Relaxed surfaces of Na4SnTe4 (P-421c)

Miller indices refer to the conventional cell with roughly a = 8.8 Å, c = 7.8 Å. A slab's termination, or an adsorbate's site, needn't be the most stable one. Unless it was free, the lattice is the bulk crystal's, which may come from another functional.

A (110) slab (16 Na, 4 Sn and 16 Te atoms), relaxed in r2SCAN:
36
Lattice="7.8858 0 0 0 12.4251 0 0 0 25.9981" pbc="T T F"
Te 1.604 7.11 7.68
Te 5.547 11.528 7.68
Na 7.34 1.562 7.871
Na 3.397 4.65 7.871
Na 4.147 8.788 8.66
Na 0.204 9.85 8.66
Te 2.321 1.959 8.978
Te 6.264 4.254 8.978
Sn 0.099 6.244 9.822
Sn 4.042 12.393 9.822
Te 6.442 8.33 10.813
Te 2.499 10.308 10.813
Na 0.249 2.541 11.242
Na 4.192 3.672 11.242
Te 5.533 0.913 11.969
Te 1.59 5.3 11.969
Na 3.814 7.483 12.384
Na 7.757 11.155 12.384
Na 7.757 7.483 13.615
Na 3.814 11.155 13.615
Te 1.59 0.913 14.029
Te 5.533 5.3 14.029
Na 4.192 2.541 14.756
Na 0.249 3.672 14.756
Te 2.499 8.33 15.185
Te 6.442 10.308 15.185
Sn 4.042 6.244 16.177
Sn 0.099 12.393 16.177
Te 6.264 1.959 17.02
Te 2.321 4.254 17.02
Na 0.204 8.788 17.339
Na 4.147 9.85 17.339
Na 3.397 1.562 18.127
Na 7.34 4.65 18.127
Te 5.547 7.11 18.319
Te 1.604 11.528 18.319

A (112) slab (32 Na, 8 Sn and 32 Te atoms), relaxed in r2SCAN with the first 32 atoms held:
72
Lattice="12.4251 0 0 0 14.7163 0 0 0 29.4126" pbc="T T F"
Te 11.518 0.116 12.015
Te 0.907 7.474 12.015
Te 4.087 1.623 12.116
Te 8.338 8.981 12.116
Na 2.483 4.422 12.399
Na 9.942 11.78 12.399
Sn 6.213 3.206 12.918
Sn 6.213 10.564 12.918
Te 5.306 5.818 13.066
Te 7.119 13.176 13.066
Na 9.942 2.219 13.797
Na 2.483 9.577 13.797
Na 1.305 0.996 14.068
Na 11.12 8.354 14.068
Te 10.299 5.267 14.473
Te 2.126 12.625 14.473
Na 7.517 7.301 14.736
Na 4.908 14.659 14.736
Te 7.119 2.228 15.345
Te 5.306 9.587 15.345
Te 2.126 3.736 15.445
Te 10.299 11.094 15.445
Na 3.73 6.535 15.728
Na 8.695 13.893 15.728
Sn 0 5.319 16.247
Sn 0 12.677 16.247
Te 11.518 0.573 16.395
Te 0.907 7.931 16.395
Na 8.695 4.332 17.126
Na 3.73 11.69 17.126
Na 4.908 3.108 17.397
Na 7.517 10.467 17.397
Te 10.475 0.846 7.706
Te 1.95 8.204 7.706
Na 10.951 3.909 7.826
Na 1.474 11.267 7.826
Te 10.125 6.746 8.87
Te 2.3 14.104 8.87
Na 3.516 2.171 9.159
Na 8.909 9.529 9.159
Sn 0.06 0.948 9.532
Sn 12.365 8.306 9.532
Te 0.913 3.596 9.738
Te 11.512 10.954 9.738
Na 8.929 0.317 10.347
Na 3.496 7.676 10.347
Te 8.208 3.202 11.028
Na 7.707 6.21 10.997
Te 4.217 10.56 11.028
Na 4.718 13.569 10.997
Na 11.184 5.131 11.433
Na 1.241 12.49 11.433
Te 3.994 0.129 17.85
Te 8.431 7.487 17.85
Na 1.342 2.047 17.935
Na 11.083 9.405 17.935
Te 11.608 4.253 18.689
Te 0.817 11.611 18.689
Te 4.217 5.914 18.808
Te 8.208 13.272 18.808
Na 9.907 1.194 18.937
Na 2.518 8.552 18.937
Sn 6.175 0.26 19.616
Te 7.36 2.775 19.629
Sn 6.25 7.618 19.616
Te 5.065 10.133 19.629
Na 9.403 5.759 20.318
Na 3.022 13.117 20.318
Na 5.542 4.531 21.329
Na 6.883 11.889 21.329
Te 7.221 6.983 22.081
Te 5.205 14.342 22.081

A (001) slab (16 Na, 4 Sn and 16 Te atoms), relaxed in r2SCAN:
36
Lattice="8.7859 0 0 0 8.7859 0 0 0 29.699" pbc="T T F"
Te 6.617 0.909 7.394
Te 2.169 7.877 7.394
Sn 0 0 8.814
Na 3.627 1.48 8.788
Na 5.158 7.305 8.788
Na 7.16 3.416 9.241
Na 1.626 5.37 9.241
Te 0.967 2.155 10.361
Te 7.819 6.631 10.361
Te 5.276 2.258 11.387
Te 3.509 6.528 11.387
Na 2.681 0.849 12.666
Na 6.105 7.936 12.666
Sn 4.393 4.393 12.918
Na 8.001 2.693 13.061
Na 0.785 6.093 13.061
Te 2.25 3.518 14.435
Te 6.535 5.268 14.435
Te 6.643 0.875 15.264
Te 2.142 7.911 15.264
Na 3.608 1.7 16.638
Na 5.178 7.085 16.638
Sn 0 0 16.781
Na 7.074 3.544 17.033
Na 1.712 5.242 17.033
Te 0.884 2.135 18.312
Te 7.902 6.651 18.312
Te 5.36 2.238 19.338
Te 3.426 6.548 19.338
Na 2.767 0.977 20.458
Na 6.018 7.809 20.458
Na 8.02 2.912 20.911
Sn 4.393 4.393 20.885
Na 0.766 5.873 20.911
Te 2.224 3.484 22.305
Te 6.562 5.302 22.305
